Relaxed crystal structures

CuGe2P3 (Imm2), relaxed in HSE06:
{"group": "Imm2", "cell": {"a": 11.329, "b": 3.782, "c": 5.388}, "sites": [["Cu", "2a", 0, 0, 0], ["Ge", "4c", 0.3371, 0, -0.0143], ["P", "2b", 0, 0.5, 0.2333], ["P", "4c", 0.337, 0.5, 0.2508]]}

CuBe6AlSe8 (F-43m), relaxed in HSE06:
{"group": "F-43m", "cell": {"a": 10.549}, "sites": [["Cu", "4a", 0, 0, 0], ["Al", "4b", 0.5, 0.5, 0.5], ["Be", "24g", 0.0107, 0.25, 0.25], ["Se", "16e", 0.129, 0.129, 0.129], ["Se", "16e", 0.6307, 0.6307, 0.6307]]}

CuBe6AlSe8 (P-42m), relaxed in HSE06:
{"group": "P-42m", "cell": {"a": 5.244, "c": 10.587}, "sites": [["Cu", "1a", 0, 0, 0], ["Al", "1d", 0.5, 0.5, 0], ["Be", "4m", 0, 0.5, 0.2603], ["Be", "1c", 0, 0, 0.5], ["Be", "1b", 0.5, 0.5, 0.5], ["Se", "4n", 0.2497, 0.2497, 0.1416], ["Se", "4n", 0.2485, 0.2485, 0.6198]]}

CuBe30BSe32 (P-42m), relaxed in HSE06:
{"group": "P-42m", "cell": {"a": 5.162, "c": 40.981}, "sites": [["Cu", "1a", 0, 0, 0], ["B", "1d", 0.5, 0.5, 0], ["Be", "4m", 0, 0.5, 0.0614], ["Be", "2g", 0, 0, 0.1249], ["Be", "2h", 0.5, 0.5, 0.1234], ["Be", "4m", 0, 0.5, 0.1868], ["Be", "2g", 0, 0, 0.2495], ["Be", "2h", 0.5, 0.5, 0.2494], ["Be", "4m", 0, 0.5, 0.3121], ["Be", "2g", 0, 0, 0.3747], ["Be", "2h", 0.5, 0.5, 0.3747], ["Be", "4m", 0, 0.5, 0.4374], ["Be", "1c", 0, 0, 0.5], ["Be", "1b", 0.5, 0.5, 0.5], ["Se", "4n", 0.2723, 0.2723, 0.0305], ["Se", "4n", 0.2436, 0.2436, 0.9072], ["Se", "4n", 0.2516, 0.2516, 0.1555], ["Se", "4n", 0.2496, 0.2496, 0.7819], ["Se", "4n", 0.2501, 0.2501, 0.2808], ["Se", "4n", 0.25, 0.25, 0.6566], ["Se", "4n", 0.25, 0.25, 0.406], ["Se", "4n", 0.25, 0.25, 0.5313]]}

CuBe30BSe32 (Pmm2), relaxed in HSE06:
{"group": "Pmm2", "cell": {"a": 7.288, "b": 29.116, "c": 5.142}, "sites": [["Cu", "1a", 0, 0, -0.0047], ["B", "1c", 0.5, 0, 0.0164], ["Be", "4i", 0.2538, 0.0625, 0.5], ["Be", "2g", 0, 0.1246, -0.0073], ["Be", "2h", 0.5, 0.1252, 0.0075], ["Be", "4i", 0.2492, 0.1875, 0.5], ["Be", "2g", 0, 0.2504, 0.0001], ["Be", "2h", 0.5, 0.2495, -0.0002], ["Be", "4i", 0.2502, 0.3125, 0.5], ["Be", "2g", 0, 0.3751, 0], ["Be", "2h", 0.5, 0.3749, 0], ["Be", "4i", 0.2501, 0.4375, 0.5], ["Be", "1b", 0, 0.5, 0], ["Be", "1d", 0.5, 0.5, -0.0001], ["Se", "2e", 0.2694, 0, 0.2496], ["Se", "2g", 0, 0.0654, 0.7263], ["Se", "2h", 0.5, 0.0594, 0.7737], ["Se", "4i", 0.2515, 0.125, 0.2495], ["Se", "2g", 0, 0.1882, 0.7511], ["Se", "2h", 0.5, 0.1866, 0.7484], ["Se", "4i", 0.2502, 0.25, 0.2498], ["Se", "2g", 0, 0.3127, 0.7496], ["Se", "2h", 0.5, 0.3122, 0.75], ["Se", "4i", 0.2501, 0.375, 0.2498], ["Se", "2g", 0, 0.4375, 0.7498], ["Se", "2h", 0.5, 0.4374, 0.7499], ["Se", "2f", 0.25, 0.5, 0.2498]]}

CuBe22BSe24 (P-42m), relaxed in HSE06:
{"group": "P-42m", "cell": {"a": 5.163, "c": 30.709}, "sites": [["Cu", "1a", 0, 0, 0], ["B", "1d", 0.5, 0.5, 0], ["Be", "4m", 0, 0.5, 0.082], ["Be", "2g", 0, 0, 0.1667], ["Be", "2h", 0.5, 0.5, 0.1647], ["Be", "4m", 0, 0.5, 0.2493], ["Be", "2g", 0, 0, 0.3329], ["Be", "2h", 0.5, 0.5, 0.3328], ["Be", "4m", 0, 0.5, 0.4164], ["Be", "1c", 0, 0, 0.5], ["Be", "1b", 0.5, 0.5, 0.5], ["Se", "4n", 0.2723, 0.2723, 0.0407], ["Se", "4n", 0.2436, 0.2436, 0.8761], ["Se", "4n", 0.2516, 0.2516, 0.2075], ["Se", "4n", 0.2496, 0.2496, 0.709], ["Se", "4n", 0.2501, 0.2501, 0.3746], ["Se", "4n", 0.25, 0.25, 0.5418]]}

CuBe18BSe20 (P-42m), relaxed in HSE06:
{"group": "P-42m", "cell": {"a": 5.166, "c": 25.563}, "sites": [["Cu", "1a", 0, 0, 0], ["B", "1d", 0.5, 0.5, 0], ["Be", "4m", 0, 0.5, 0.0984], ["Be", "2g", 0, 0, 0.2002], ["Be", "2h", 0.5, 0.5, 0.1977], ["Be", "4m", 0, 0.5, 0.2993], ["Be", "2g", 0, 0, 0.3997], ["Be", "2h", 0.5, 0.5, 0.3996], ["Be", "2f", 0.5, 0, 0.5], ["Se", "4n", 0.2723, 0.2723, 0.0489], ["Se", "4n", 0.2436, 0.2436, 0.8513], ["Se", "4n", 0.2516, 0.2516, 0.2491], ["Se", "4n", 0.2496, 0.2496, 0.6505], ["Se", "4n", 0.2501, 0.2501, 0.4498]]}

CuBe18BSe16S4 (P-42m), relaxed in HSE06:
{"group": "P-42m", "cell": {"a": 5.106, "c": 25.241}, "sites": [["Cu", "1a", 0, 0, 0], ["B", "1d", 0.5, 0.5, 0], ["Be", "4m", 0, 0.5, 0.0894], ["Be", "2g", 0, 0, 0.1937], ["Be", "2h", 0.5, 0.5, 0.191], ["Be", "4m", 0, 0.5, 0.2949], ["Be", "2g", 0, 0, 0.3975], ["Be", "2h", 0.5, 0.5, 0.3974], ["Be", "2f", 0.5, 0, 0.5], ["S", "4n", 0.2781, 0.2781, 0.0446], ["Se", "4n", 0.243, 0.243, 0.8589], ["Se", "4n", 0.2518, 0.2518, 0.2436], ["Se", "4n", 0.2496, 0.2496, 0.6538], ["Se", "4n", 0.2501, 0.2501, 0.4487]]}

CuBe18BSe20 (P2), relaxed in HSE06:
{"group": "P2", "cell": {"a": 5.157, "b": 25.769, "c": 5.136, "beta": 90.02}, "sites": [["Cu", "1a", 0, 0.0014, 0], ["Be", "1d", 0.5, -0.0012, 0.5], ["B", "1c", 0.5, 0.1018, 0], ["Be", "1b", 0, 0.101, 0.5], ["Be", "1a", 0, 0.2011, 0], ["Be", "1d", 0.5, 0.2, 0.5], ["Be", "1c", 0.5, 0.2999, 0], ["Be", "1b", 0, 0.301, 0.5], ["Be", "1a", 0, 0.4003, 0], ["Be", "1d", 0.5, 0.4003, 0.5], ["Be", "1c", 0.5, 0.5001, 0], ["Be", "1b", 0, 0.5002, 0.5], ["Be", "1a", 0, 0.6, 0], ["Be", "1d", 0.5, 0.6, 0.5], ["Be", "1c", 0.5, 0.6999, 0], ["Be", "1b", 0, 0.6998, 0.5], ["Be", "1a", 0, 0.7991, 0], ["Be", "1d", 0.5, 0.8003, 0.5], ["Be", "1c", 0.5, 0.9003, 0], ["Be", "1b", 0, 0.8989, 0.5], ["Se", "2e", 0.2742, 0.0568, 0.2445], ["Se", "2e", 0.2581, 0.1503, 0.7647], ["Se", "2e", 0.2475, 0.2498, 0.2543], ["Se", "2e", 0.2506, 0.3497, 0.751], ["Se", "2e", 0.2498, 0.4495, 0.2502], ["Se", "2e", 0.2501, 0.5494, 0.75], ["Se", "2e", 0.2499, 0.6493, 0.2498], ["Se", "2e", 0.2506, 0.7491, 0.749], ["Se", "2e", 0.2479, 0.849, 0.2462], ["Se", "2e", 0.258, 0.9486, 0.7353]]}

CuBe18BSe20 (I-42m), relaxed in HSE06:
{"group": "I-42m", "cell": {"a": 5.166, "c": 51.131}, "sites": [["Cu", "2a", 0, 0, 0], ["B", "2b", 0, 0, 0.5], ["Be", "8h", 0, 0.5, 0.0492], ["Be", "8h", 0, 0.5, 0.1496], ["Be", "4d", 0, 0.5, 0.25], ["Be", "4e", 0, 0, 0.1001], ["Be", "4e", 0, 0, 0.1999], ["Be", "4e", 0, 0, 0.3002], ["Be", "4e", 0, 0, 0.4011], ["Se", "8i", 0.2723, 0.2723, 0.0245], ["Se", "8i", 0.2436, 0.2436, 0.9256], ["Se", "8i", 0.2516, 0.2516, 0.1245], ["Se", "8i", 0.2496, 0.2496, 0.8253], ["Se", "8i", 0.2501, 0.2501, 0.2249]]}
